Relaxed structures from a DFT study of Ta on Si's site in Si3N4 (P63/m)

They can include metastable forms and reference structures, such as a clean host or a free molecule. Learned potentials proposed many of the starting structures, and made any amorphous part.

A periodic cell (N96Si71Ta, charge +1), relaxed in HSE06:
168
Lattice="0 -13.1593 0 11.3963 -6.5797 0 -3.7988 6.5797 11.6104" pbc="T T T"
Si 6.218 -7.726 0.618
N 8.618 -15.32 0.732
Si 5.385 -14.679 0.725
Si 10.028 -14.317 0.739
N 5.208 -12.956 0.726
N 1.372 -11.193 0.724
N 8.975 -11.183 0.746
Si -0.214 -10.5 0.726
Si 7.389 -10.488 0.732
N 0 -8.787 0.728
N 7.594 -8.763 0.731
N 4.817 -8.746 0.709
Si 1.584 -8.103 0.715
Si 9.196 -8.092 0.719
N 1.41 -6.381 0.721
N 8.992 -6.372 0.722
N 5.163 -4.543 0.683
Si 3.565 -3.883 0.708
N 1.031 -2.181 0.715
N 3.791 -2.177 0.726
Si 2.416 -1.142 0.718
N 6.202 -6.671 1.984
Si 3.981 -9.272 2.138
Si 6.006 -4.948 2.121
N 10.377 -17.594 2.184
Si 7.82 -15.795 2.185
N 6.22 -15.132 2.18
N 2.388 -13.365 2.174
N 10.02 -13.374 2.183
Si 5.177 -12.016 2.175
Si 9.83 -11.66 2.177
Si 2.204 -11.647 2.171
N 3.799 -10.976 2.166
N 6.584 -10.998 2.184
N 2.42 -8.551 2.169
N 10.063 -8.527 2.163
Si 1.39 -5.439 2.174
Si 8.957 -5.421 2.166
N 0.014 -4.393 2.175
N 2.789 -4.413 2.17
N 7.608 -4.348 2.181
Si 0.239 -2.685 2.165
N 8.621 -15.302 3.635
Si 5.387 -14.679 3.631
Si 10.037 -14.309 3.639
N 5.206 -12.957 3.63
N 8.998 -11.267 3.636
N 1.377 -11.188 3.621
Si 7.427 -10.593 3.632
Si -0.209 -10.496 3.625
N 7.726 -8.891 3.628
N 0.004 -8.786 3.631
N 4.758 -8.776 3.629
Si 1.591 -8.109 3.629
Si 9.269 -8.117 3.625
Ta 6.293 -7.632 3.628
N 1.423 -6.385 3.629
N 8.875 -6.406 3.626
N 5.179 -4.636 3.629
Si 3.582 -3.914 3.628
N 1.034 -2.188 3.622
N 3.804 -2.202 3.626
Si 2.426 -1.159 3.618
Si 5.178 -12.016 5.085
Si 2.204 -11.646 5.07
N 3.799 -10.976 5.087
N 6.585 -10.998 5.081
Si 3.981 -9.271 5.119
N 2.421 -8.551 5.089
N -1.376 -6.795 5.096
Si 1.39 -5.439 5.084
Si 8.957 -5.421 5.087
Si -1.566 -5.081 5.095
Si 6.007 -4.948 5.137
N 0.014 -4.394 5.081
N 2.789 -4.413 5.085
N 7.609 -4.348 5.081
Si 0.239 -2.686 5.079
Si 7.821 -2.635 5.084
N 6.22 -1.973 5.082
N -1.333 -1.948 5.088
N 2.388 -0.205 5.061
N -1.02 2.146 5.066
N 6.202 -6.671 5.272
N 8.618 -15.318 6.538
N 5.208 -12.956 6.534
N 1.371 -11.189 6.515
N 8.976 -11.187 6.527
Si -0.216 -10.498 6.523
Si 7.391 -10.49 6.534
N 0 -8.786 6.535
N 7.594 -8.764 6.525
N 4.818 -8.746 6.548
Si 1.585 -8.103 6.543
Si 9.195 -8.092 6.532
Si -1.367 -7.736 6.545
N 1.411 -6.381 6.538
N 8.991 -6.372 6.53
Si 3.565 -3.884 6.547
N 1.031 -2.183 6.528
N 3.79 -2.177 6.526
Si 5.385 -1.519 6.536
Si 2.415 -1.143 6.513
Si 6.219 -7.726 6.638
N 5.163 -4.544 6.575
Si 5.177 -12.004 7.982
N 3.798 -10.963 7.982
N 6.578 -10.981 7.981
Si 4.006 -9.251 8.005
N 2.425 -8.549 7.991
N -1.403 -6.78 7.987
Si 1.375 -5.428 7.988
Si -1.592 -5.058 7.985
Si 6 -5.038 8.015
N -0.003 -4.388 7.979
N 2.77 -4.4 7.993
N 7.594 -4.381 7.984
Si 0.211 -2.677 7.972
Si 7.808 -2.665 7.984
N -1.373 -1.967 7.977
N 6.223 -1.964 7.984
N 2.383 -0.192 7.952
Si -2.427 1.156 7.985
Si 2.205 1.529 7.966
N -1.026 2.172 7.973
N 6.176 -6.766 8.052
Si 7.382 -10.485 9.436
N -0.004 -8.767 9.435
N 7.593 -8.77 9.437
Si 1.587 -8.097 9.44
Si -1.381 -7.727 9.436
N 1.408 -6.374 9.439
N -2.429 -4.604 9.432
Si 3.578 -3.899 9.443
N 1.017 -2.174 9.417
N 3.793 -2.185 9.429
Si -2.211 -1.518 9.429
Si 5.386 -1.515 9.432
Si 2.413 -1.148 9.385
N -2.396 0.204 9.431
N 5.202 0.208 9.431
N 1.366 1.987 9.409
Si -0.221 2.68 9.422
N -2.781 4.41 9.432
N 4.818 -8.753 9.452
Si 6.215 -7.73 9.48
N 5.164 -4.596 9.46
N 2.375 -0.186 10.815
Si 5.172 -12.003 10.879
N 3.794 -10.962 10.889
N 6.575 -10.989 10.885
Si 4.007 -9.248 10.897
N 2.425 -8.545 10.889
N -1.412 -6.776 10.882
N 6.194 -6.776 10.915
Si 1.378 -5.425 10.887
Si -1.593 -5.055 10.88
Si 6.005 -5.054 10.902
N -0.001 -4.384 10.882
N 2.776 -4.398 10.896
N 7.595 -4.385 10.887
Si 0.208 -2.673 10.864
Si 7.811 -2.672 10.88
N -1.375 -1.971 10.877
N 6.225 -1.964 10.883
Si -2.425 1.152 10.881
Si 2.2 1.541 10.854
N -1.029 2.178 10.873

A periodic cell (N96Si71Ta, net moment 1 μB), relaxed in HSE06:
168
Lattice="0 -13.1593 0 11.3963 -6.5797 0 -3.7988 6.5797 11.6104" pbc="T T T"
Si 3.591 -3.912 0.6
N 8.613 -15.336 0.728
Si 5.385 -14.674 0.734
Si 10.014 -14.317 0.729
N 5.197 -12.95 0.747
N 1.372 -11.166 0.71
N 8.962 -11.194 0.736
Si -0.224 -10.496 0.719
Si 7.389 -10.474 0.745
N -0.016 -8.79 0.727
N 7.614 -8.766 0.729
N 4.821 -8.744 0.721
Si 1.573 -8.124 0.711
Si 9.205 -8.095 0.729
Si 6.23 -7.732 0.719
N 1.339 -6.419 0.688
N 9.007 -6.375 0.722
N 5.176 -4.609 0.702
N 1.017 -2.178 0.721
N 3.792 -2.193 0.71
Si 2.408 -1.147 0.719
N 2.669 -4.449 1.906
Si 1.317 -5.46 2.135
N 10.374 -17.574 2.171
Si 7.805 -15.834 2.177
N 6.229 -15.112 2.183
N 9.979 -13.37 2.183
N 2.328 -13.327 2.154
Si 5.185 -11.974 2.181
Si 9.775 -11.65 2.189
Si 2.202 -11.602 2.162
N 3.798 -10.948 2.175
N 6.572 -10.947 2.185
Si 4.013 -9.233 2.175
N 2.421 -8.545 2.17
N 10.054 -8.534 2.186
N 6.202 -6.789 2.166
Si 8.967 -5.426 2.171
Si 6.001 -5.069 2.171
N -0.039 -4.401 2.184
N 7.591 -4.385 2.167
Si 0.224 -2.702 2.168
N 8.612 -15.34 3.63
Si 5.434 -14.6 3.632
Si 10.009 -14.318 3.631
N 5.274 -12.886 3.636
N 1.376 -11.161 3.621
N 8.94 -11.202 3.636
Si -0.219 -10.482 3.616
Si 7.374 -10.468 3.642
N -0.004 -8.769 3.625
N 7.606 -8.76 3.634
N 4.816 -8.732 3.63
Si 1.592 -8.102 3.628
Si 9.196 -8.092 3.626
Si 6.225 -7.718 3.631
N 1.426 -6.371 3.63
N 8.996 -6.373 3.621
N 5.179 -4.68 3.63
Ta 3.339 -3.863 3.629
N 1.125 -2.28 3.628
N 3.817 -1.97 3.627
Si 2.397 -1.056 3.625
Si 5.186 -11.974 5.092
Si 2.204 -11.602 5.08
N 3.799 -10.948 5.08
N 6.573 -10.947 5.099
Si 4.013 -9.233 5.084
N 2.422 -8.545 5.087
N -1.418 -6.79 5.08
N 6.201 -6.789 5.095
Si 1.316 -5.46 5.125
Si 8.967 -5.427 5.07
Si -1.623 -5.07 5.083
Si 6.001 -5.069 5.089
N -0.041 -4.401 5.081
N 7.591 -4.385 5.088
Si 0.223 -2.702 5.087
Si 7.805 -2.674 5.083
N -1.344 -1.956 5.066
N 6.229 -1.952 5.082
N 2.329 -0.168 5.096
N -1.022 2.164 5.06
N 2.669 -4.45 5.352
N 8.613 -15.335 6.532
N 5.202 -12.948 6.527
N 1.375 -11.164 6.53
N 8.958 -11.196 6.537
Si -0.221 -10.496 6.507
Si 7.386 -10.474 6.546
N -0.015 -8.789 6.522
N 7.612 -8.767 6.54
N 4.821 -8.744 6.539
Si 1.574 -8.123 6.545
Si 9.203 -8.097 6.523
Si -1.382 -7.737 6.533
Si 6.229 -7.731 6.542
N 9.004 -6.378 6.516
N 1.016 -2.178 6.534
N 3.793 -2.193 6.545
Si 5.387 -1.514 6.532
Si 2.409 -1.148 6.531
N 1.337 -6.418 6.574
N 5.177 -4.608 6.559
Si 3.592 -3.912 6.658
N -1.021 2.157 7.945
Si 5.177 -12.007 7.983
N 3.803 -10.966 7.976
N 6.575 -10.984 7.987
Si 4.012 -9.251 7.986
N 2.425 -8.557 7.992
N -1.417 -6.787 7.982
N 6.195 -6.785 7.995
Si 1.371 -5.443 8.008
Si -1.592 -5.064 7.982
Si 6.014 -5.063 8.003
N 0 -4.391 7.987
N 7.601 -4.388 7.99
Si 0.213 -2.678 7.986
Si 7.808 -2.674 7.982
N -1.369 -1.974 7.976
N 6.223 -1.969 7.982
N 2.389 -0.203 7.979
Si -2.424 1.144 7.969
Si 2.214 1.524 7.972
N 2.778 -4.428 8.077
Si 7.384 -10.491 9.436
N -0.003 -8.78 9.418
N 4.815 -8.752 9.439
N 7.594 -8.779 9.439
Si 1.587 -8.106 9.442
Si -1.381 -7.735 9.43
Si 6.218 -7.735 9.442
N -2.427 -4.61 9.429
N 1.02 -2.172 9.433
N 3.8 -2.199 9.446
Si -2.211 -1.529 9.424
Si 5.39 -1.524 9.436
Si 2.423 -1.155 9.43
N -2.403 0.19 9.412
N 5.204 0.199 9.43
N 1.381 1.972 9.416
Si -0.207 2.663 9.375
N -2.781 4.404 9.431
N 1.396 -6.386 9.461
N 5.18 -4.608 9.457
Si 3.593 -3.914 9.492
N -1.019 2.15 10.792
Si 5.175 -12.012 10.879
N 3.802 -10.967 10.875
N 6.576 -10.998 10.88
Si 4.008 -9.253 10.888
N 2.423 -8.55 10.895
N -1.414 -6.782 10.88
N 6.182 -6.788 10.893
Si 1.375 -5.429 10.903
Si -1.591 -5.055 10.878
Si 6.012 -5.065 10.902
N 0.001 -4.386 10.887
N 2.775 -4.407 10.925
N 7.601 -4.392 10.892
Si 0.213 -2.671 10.884
Si 7.812 -2.679 10.88
N -1.374 -1.979 10.876
N 6.231 -1.97 10.885
N 2.399 -0.205 10.877
Si -2.426 1.135 10.863
Si 2.215 1.518 10.869

A periodic cell (N96Si71Ta, charge -1), relaxed in HSE06:
168
Lattice="0 -13.1593 0 11.3963 -6.5797 0 -3.7988 6.5797 11.6104" pbc="T T T"
Si 3.625 -3.9 0.574
N 8.613 -15.344 0.726
Si 5.391 -14.667 0.722
Si 10.016 -14.319 0.734
N 5.206 -12.945 0.734
N 1.371 -11.174 0.708
N 8.961 -11.199 0.738
Si -0.221 -10.495 0.72
Si 7.391 -10.479 0.749
N -0.015 -8.79 0.731
N 7.613 -8.769 0.733
N 4.82 -8.745 0.723
Si 1.571 -8.092 0.731
Si 9.204 -8.097 0.73
Si 6.228 -7.731 0.722
N 1.348 -6.397 0.744
N 8.996 -6.379 0.717
N 5.204 -4.597 0.687
N 1.016 -2.172 0.724
N 3.802 -2.179 0.684
Si 2.411 -1.149 0.716
N 2.724 -4.459 1.846
N 2.328 -13.329 2.15
N 10.368 -17.6 2.162
Si 7.797 -15.838 2.175
N 6.224 -15.112 2.175
N 9.959 -13.379 2.186
Si 5.189 -11.984 2.178
Si 9.785 -11.656 2.19
Si 2.203 -11.607 2.159
N 3.802 -10.96 2.174
N 6.573 -10.951 2.188
Si 4.009 -9.245 2.174
N 2.41 -8.594 2.169
N 10.052 -8.526 2.188
N 6.194 -6.787 2.167
Si 8.949 -5.433 2.17
Si 5.976 -5.062 2.184
N -0.046 -4.396 2.177
N 7.578 -4.389 2.17
Si 0.22 -2.708 2.173
Si 1.378 -5.392 2.271
N 8.603 -15.35 3.628
Si 5.412 -14.625 3.628
Si 10.007 -14.332 3.63
N 5.278 -12.901 3.631
N 1.371 -11.178 3.619
N 8.941 -11.204 3.636
Si -0.236 -10.523 3.615
Si 7.379 -10.472 3.642
N -0.035 -8.822 3.624
N 7.601 -8.762 3.635
N 4.813 -8.74 3.628
Si 1.565 -8.179 3.628
Si 9.192 -8.093 3.629
Si 6.217 -7.719 3.631
N 1.37 -6.489 3.631
N 8.98 -6.376 3.624
N 5.138 -4.682 3.631
Ta 3.224 -3.879 3.63
N 1.124 -2.278 3.629
N 3.798 -1.977 3.625
Si 2.398 -1.059 3.624
Si 1.376 -5.392 4.99
Si 5.192 -11.984 5.084
Si 2.205 -11.608 5.079
N 3.804 -10.961 5.075
N 6.573 -10.95 5.097
Si 4.01 -9.245 5.082
N 2.412 -8.593 5.087
N -1.438 -6.799 5.075
N 6.194 -6.787 5.095
Si 8.949 -5.434 5.08
Si -1.613 -5.076 5.082
Si 5.977 -5.062 5.078
N -0.048 -4.396 5.089
N 7.578 -4.389 5.086
Si 0.218 -2.708 5.086
Si 7.798 -2.679 5.082
N 6.224 -1.955 5.081
N -1.347 -1.947 5.071
N 2.329 -0.171 5.098
N -1.028 2.137 5.066
N 2.723 -4.461 5.414
N 8.615 -15.343 6.53
N 5.213 -12.946 6.527
N 1.375 -11.172 6.528
N 8.956 -11.2 6.536
Si -0.218 -10.496 6.502
Si 7.388 -10.478 6.543
N -0.013 -8.789 6.515
N 7.61 -8.769 6.54
N 4.821 -8.746 6.533
Si 1.572 -8.09 6.525
Si 9.201 -8.097 6.53
Si -1.38 -7.738 6.526
Si 6.227 -7.73 6.541
N 1.343 -6.394 6.519
N 8.992 -6.381 6.532
N 1.013 -2.172 6.535
Si 5.393 -1.511 6.534
Si 2.411 -1.152 6.532
N 5.205 -4.597 6.576
N 3.803 -2.18 6.568
Si 3.626 -3.902 6.684
N -1.013 2.153 7.941
Si 5.18 -12.004 7.98
N 3.805 -10.963 7.97
N 6.576 -10.981 7.988
Si 4.007 -9.245 7.979
N 2.425 -8.545 7.978
N -1.419 -6.788 7.977
N 6.198 -6.787 7.997
Si 1.384 -5.442 7.959
Si -1.584 -5.063 7.976
Si 6.03 -5.063 8.012
N 0.004 -4.389 7.984
N 7.614 -4.388 8.004
Si 0.214 -2.679 7.985
Si 7.815 -2.675 7.984
N -1.37 -1.971 7.984
N 6.232 -1.966 7.984
N 2.392 -0.203 7.982
Si -2.416 1.142 7.988
Si 2.216 1.522 7.967
N 2.789 -4.421 8.09
Si 7.39 -10.489 9.434
N 0.004 -8.776 9.406
N 4.818 -8.752 9.432
N 7.598 -8.778 9.441
Si 1.592 -8.094 9.427
Si -1.375 -7.734 9.426
Si 6.221 -7.735 9.444
N 1.397 -6.376 9.439
N -2.423 -4.609 9.425
N 1.018 -2.168 9.436
Si -2.208 -1.521 9.437
Si 5.395 -1.524 9.437
Si 2.425 -1.157 9.431
N -2.397 0.196 9.437
N 5.209 0.199 9.426
N 1.391 1.975 9.412
Si -0.2 2.666 9.367
N -2.776 4.406 9.434
N 5.191 -4.606 9.465
Si 3.6 -3.916 9.501
N 3.806 -2.198 9.455
N -1.008 2.159 10.779
Si 5.181 -12.012 10.877
N 3.814 -10.966 10.862
N 6.583 -11 10.878
Si 4.011 -9.251 10.882
N 2.43 -8.541 10.882
N -1.412 -6.78 10.875
N 6.18 -6.79 10.895
Si 1.375 -5.425 10.886
Si -1.59 -5.055 10.875
Si 6.023 -5.065 10.91
N 0 -4.382 10.885
N 2.776 -4.405 10.928
N 7.609 -4.391 10.898
Si 0.207 -2.666 10.887
Si 7.818 -2.682 10.885
N -1.378 -1.971 10.888
N 6.235 -1.969 10.887
N 2.403 -0.207 10.877
Si -2.409 1.134 10.914
Si 2.229 1.517 10.863

A periodic cell (N96Si71Ta, charge +1), relaxed in DD-r2SCAN (24.8% exact exchange):
168
Lattice="0 -13.1054 0 11.3496 -6.5527 0 -3.7832 6.5527 11.5686" pbc="T T T"
Si 6.19 -7.698 0.617
N 8.58 -15.26 0.73
Si 5.361 -14.617 0.723
Si 9.985 -14.262 0.737
N 5.185 -12.901 0.724
N 1.367 -11.15 0.722
N 8.94 -11.14 0.744
Si -0.212 -10.459 0.724
Si 7.361 -10.447 0.73
N -0.001 -8.752 0.726
N 4.795 -8.713 0.708
N 7.562 -8.728 0.729
Si 1.576 -8.069 0.714
Si 9.157 -8.057 0.717
N 1.404 -6.354 0.719
N 8.954 -6.344 0.721
N 5.144 -4.527 0.682
Si 3.553 -3.869 0.706
N 1.024 -2.174 0.713
N 3.775 -2.17 0.724
Si 2.404 -1.141 0.716
N 6.177 -6.647 1.977
Si 3.961 -9.235 2.131
Si 5.982 -4.932 2.114
N 10.336 -17.521 2.176
Si 7.785 -15.731 2.177
N 6.192 -15.069 2.173
N 2.378 -13.315 2.167
N 9.979 -13.323 2.176
Si 5.157 -11.966 2.168
Si 2.195 -11.604 2.164
Si 9.791 -11.616 2.17
N 6.558 -10.953 2.177
N 3.782 -10.933 2.159
N 2.407 -8.517 2.162
N 10.019 -8.492 2.156
Si 1.385 -5.415 2.167
Si 8.922 -5.398 2.159
N 0.014 -4.377 2.168
N 2.779 -4.395 2.163
N 7.576 -4.331 2.173
Si 0.235 -2.674 2.158
N 8.583 -15.242 3.622
Si 5.364 -14.617 3.618
Si 9.994 -14.254 3.627
N 5.183 -12.902 3.618
N 8.963 -11.222 3.623
N 1.373 -11.145 3.608
Si 7.398 -10.552 3.62
Si -0.206 -10.455 3.613
N 7.695 -8.856 3.615
N 0.004 -8.751 3.619
N 4.734 -8.745 3.616
Si 1.583 -8.074 3.617
Si 9.23 -8.082 3.613
Ta 6.265 -7.605 3.616
N 1.416 -6.357 3.617
N 8.839 -6.379 3.614
N 5.16 -4.619 3.617
Si 3.57 -3.9 3.615
N 1.027 -2.182 3.61
N 3.788 -2.195 3.614
Si 2.414 -1.158 3.606
N 2.377 -0.209 5.044
N -1.015 2.138 5.049
Si 5.157 -11.966 5.067
Si 2.195 -11.603 5.052
N 6.559 -10.954 5.064
N 3.783 -10.933 5.07
Si 3.961 -9.235 5.102
N 2.408 -8.517 5.072
N -1.371 -6.771 5.078
Si 1.385 -5.416 5.066
Si 8.922 -5.398 5.07
Si -1.559 -5.064 5.077
Si 5.983 -4.932 5.12
N 0.013 -4.377 5.063
N 2.779 -4.395 5.068
N 7.577 -4.331 5.064
Si 0.234 -2.676 5.062
Si 7.786 -2.625 5.067
N 6.192 -1.963 5.064
N -1.331 -1.94 5.07
N 6.177 -6.647 5.255
N 8.58 -15.258 6.515
N 5.185 -12.901 6.511
N 1.366 -11.146 6.492
N 8.94 -11.143 6.505
Si -0.213 -10.456 6.501
Si 7.362 -10.449 6.511
N -0.001 -8.751 6.512
N 4.796 -8.714 6.526
N 7.562 -8.73 6.502
Si 1.576 -8.068 6.52
Si 9.156 -8.058 6.509
Si -1.364 -7.707 6.522
N 1.404 -6.353 6.515
N 8.953 -6.345 6.508
Si 3.553 -3.87 6.524
N 1.024 -2.176 6.505
N 3.774 -2.17 6.503
Si 5.361 -1.511 6.514
Si 2.403 -1.142 6.49
Si 6.191 -7.698 6.615
N 5.144 -4.527 6.552
Si 0.206 -2.667 7.945
N -1.371 -1.959 7.949
N 2.373 -0.196 7.924
Si 2.196 1.519 7.938
N -1.02 2.163 7.945
Si 5.157 -11.954 7.954
N 3.782 -10.919 7.954
N 6.552 -10.936 7.953
Si 3.986 -9.214 7.977
N 2.412 -8.514 7.963
N -1.398 -6.756 7.959
N 6.15 -6.743 8.024
Si 1.37 -5.405 7.96
Si -1.585 -5.042 7.957
Si 5.975 -5.022 7.988
N -0.004 -4.371 7.951
N 2.76 -4.382 7.965
N 7.562 -4.364 7.956
Si 7.772 -2.655 7.957
N 6.195 -1.956 7.956
Si -2.416 1.152 7.957
Si 7.354 -10.444 9.403
N -0.005 -8.733 9.402
N 4.795 -8.72 9.418
N 7.561 -8.735 9.404
Si 1.579 -8.063 9.407
Si -1.378 -7.699 9.402
Si 6.187 -7.701 9.447
N 1.401 -6.346 9.405
N -2.418 -4.588 9.399
N 5.144 -4.579 9.427
Si 3.566 -3.885 9.41
N 1.01 -2.168 9.384
N 3.776 -2.177 9.395
Si -2.204 -1.511 9.396
Si 5.363 -1.508 9.399
Si 2.4 -1.146 9.352
N -2.387 0.204 9.398
N 5.18 0.208 9.398
N 1.362 1.976 9.376
Si -0.218 2.667 9.389
N -2.772 4.39 9.399
Si 5.151 -11.953 10.84
N 6.549 -10.944 10.847
N -1.407 -6.752 10.843
Si 1.373 -5.402 10.849
Si -1.586 -5.039 10.842
N -0.002 -4.367 10.843
N 7.563 -4.368 10.848
Si 0.203 -2.663 10.826
Si 7.775 -2.662 10.841
N -1.372 -1.964 10.839
N 6.197 -1.956 10.844
N 2.365 -0.189 10.777
Si -2.414 1.148 10.843
Si 2.191 1.531 10.815
N -1.023 2.169 10.835
N 3.778 -10.918 10.85
Si 3.987 -9.21 10.859
N 2.412 -8.51 10.851
N 6.168 -6.752 10.876
Si 5.981 -5.037 10.864
N 2.766 -4.38 10.858

A periodic cell (N96Si71Ta, net moment 1 μB), relaxed in DD-r2SCAN (24.8% exact exchange):
168
Lattice="0 -13.1054 0 11.3496 -6.5527 0 -3.7832 6.5527 11.5686" pbc="T T T"
Si 3.579 -3.897 0.599
N 8.575 -15.275 0.726
Si 5.362 -14.612 0.732
Si 9.971 -14.261 0.727
N 5.176 -12.895 0.746
N 8.928 -11.15 0.733
N 1.369 -11.121 0.708
Si -0.219 -10.454 0.716
Si 7.362 -10.433 0.743
N -0.016 -8.754 0.725
N 4.8 -8.71 0.719
N 7.583 -8.732 0.726
Si 1.566 -8.089 0.709
Si 9.166 -8.06 0.726
Si 6.203 -7.703 0.716
N 1.333 -6.391 0.684
N 8.971 -6.348 0.72
N 5.158 -4.592 0.7
N 1.01 -2.171 0.718
N 3.776 -2.185 0.708
Si 2.396 -1.145 0.717
N 2.66 -4.432 1.897
N 2.318 -13.274 2.147
Si 1.313 -5.436 2.125
N 10.335 -17.501 2.164
Si 7.77 -15.769 2.17
N 6.201 -15.05 2.176
N 9.938 -13.318 2.175
Si 5.165 -11.924 2.174
Si 2.194 -11.557 2.155
Si 9.736 -11.606 2.181
N 3.782 -10.903 2.167
N 6.548 -10.902 2.178
Si 3.994 -9.195 2.168
N 2.41 -8.508 2.163
N 10.01 -8.5 2.178
N 6.179 -6.765 2.158
Si 8.934 -5.402 2.163
Si 5.98 -5.053 2.163
N -0.039 -4.383 2.176
N 7.561 -4.368 2.159
Si 0.22 -2.69 2.161
N 8.575 -15.279 3.617
Si 5.409 -14.539 3.62
Si 9.966 -14.262 3.618
N 5.252 -12.832 3.624
N 8.906 -11.157 3.623
N 1.373 -11.116 3.609
Si -0.214 -10.439 3.604
Si 7.347 -10.427 3.629
N -0.003 -8.732 3.613
N 4.794 -8.698 3.617
N 7.576 -8.726 3.621
Si 1.585 -8.064 3.616
Si 9.158 -8.057 3.613
Si 6.199 -7.69 3.618
N 1.421 -6.34 3.618
N 8.96 -6.345 3.608
N 5.165 -4.669 3.618
Ta 3.331 -3.85 3.617
N 1.114 -2.269 3.615
N 3.799 -1.959 3.614
Si 2.383 -1.053 3.612
N -1.341 -1.948 5.048
N -1.015 2.156 5.042
Si 5.167 -11.923 5.074
Si 2.196 -11.557 5.062
N 3.784 -10.903 5.063
N 6.548 -10.902 5.081
Si 3.994 -9.195 5.066
N 2.41 -8.507 5.069
N -1.412 -6.765 5.062
N 6.178 -6.765 5.078
Si 1.312 -5.436 5.111
Si 8.933 -5.403 5.052
Si -1.615 -5.053 5.065
Si 5.98 -5.053 5.072
N -0.04 -4.383 5.064
N 7.561 -4.368 5.071
Si 0.219 -2.69 5.069
Si 7.77 -2.664 5.065
N 6.201 -1.944 5.063
N 2.319 -0.169 5.078
N 2.659 -4.432 5.336
N 8.576 -15.274 6.509
N 5.181 -12.894 6.504
N 8.924 -11.152 6.514
N 1.373 -11.12 6.507
Si -0.217 -10.454 6.484
Si 7.359 -10.433 6.523
N -0.015 -8.754 6.499
N 4.8 -8.711 6.516
N 7.581 -8.732 6.517
Si 1.567 -8.088 6.523
Si 9.164 -8.062 6.5
Si -1.378 -7.708 6.51
Si 6.202 -7.703 6.52
N 8.968 -6.351 6.493
N 5.158 -4.592 6.536
N 1.01 -2.171 6.511
N 3.777 -2.185 6.522
Si 5.363 -1.506 6.509
Si 2.397 -1.146 6.508
N 1.331 -6.39 6.552
Si 3.58 -3.898 6.634
N 3.788 -10.921 7.948
N -1.365 -1.966 7.947
Si -2.412 1.141 7.94
Si 2.206 1.514 7.944
N -1.014 2.149 7.917
Si 5.158 -11.957 7.955
N 6.55 -10.938 7.959
Si 3.993 -9.213 7.958
N 2.413 -8.521 7.964
N -1.411 -6.762 7.954
N 6.17 -6.76 7.967
Si 1.367 -5.419 7.981
Si -1.584 -5.046 7.953
Si 5.991 -5.045 7.975
N 0 -4.374 7.958
N 2.77 -4.41 8.049
N 7.571 -4.371 7.961
Si 0.21 -2.667 7.957
Si 7.773 -2.664 7.953
N 6.196 -1.961 7.953
N 2.38 -0.205 7.951
Si -0.203 2.651 9.341
Si 7.357 -10.449 9.402
N -0.003 -8.745 9.384
N 4.794 -8.718 9.405
N 7.564 -8.744 9.405
Si 1.58 -8.071 9.409
Si -1.377 -7.707 9.397
Si 6.191 -7.706 9.409
N 1.39 -6.358 9.429
N -2.414 -4.593 9.396
N 5.162 -4.591 9.424
N 1.014 -2.165 9.4
N 3.785 -2.19 9.412
Si -2.203 -1.521 9.391
Si 5.368 -1.516 9.402
Si 2.411 -1.153 9.396
N -2.393 0.191 9.377
N 5.183 0.2 9.396
N 1.378 1.962 9.383
N -2.771 4.384 9.397
Si 3.581 -3.899 9.458
Si 5.156 -11.961 10.841
N 6.552 -10.952 10.841
N 3.787 -10.923 10.836
Si 3.989 -9.215 10.849
N -1.408 -6.757 10.841
Si -1.583 -5.038 10.839
N 0.001 -4.369 10.848
Si 0.21 -2.661 10.845
Si 7.778 -2.668 10.841
N -1.371 -1.971 10.837
N 6.204 -1.962 10.846
N 2.39 -0.207 10.838
Si -2.413 1.132 10.823
Si 2.207 1.508 10.83
N -1.013 2.142 10.753
N 2.411 -8.515 10.856
N 6.157 -6.763 10.854
Si 1.371 -5.406 10.865
Si 5.989 -5.047 10.863
N 2.766 -4.389 10.886
N 7.571 -4.374 10.852
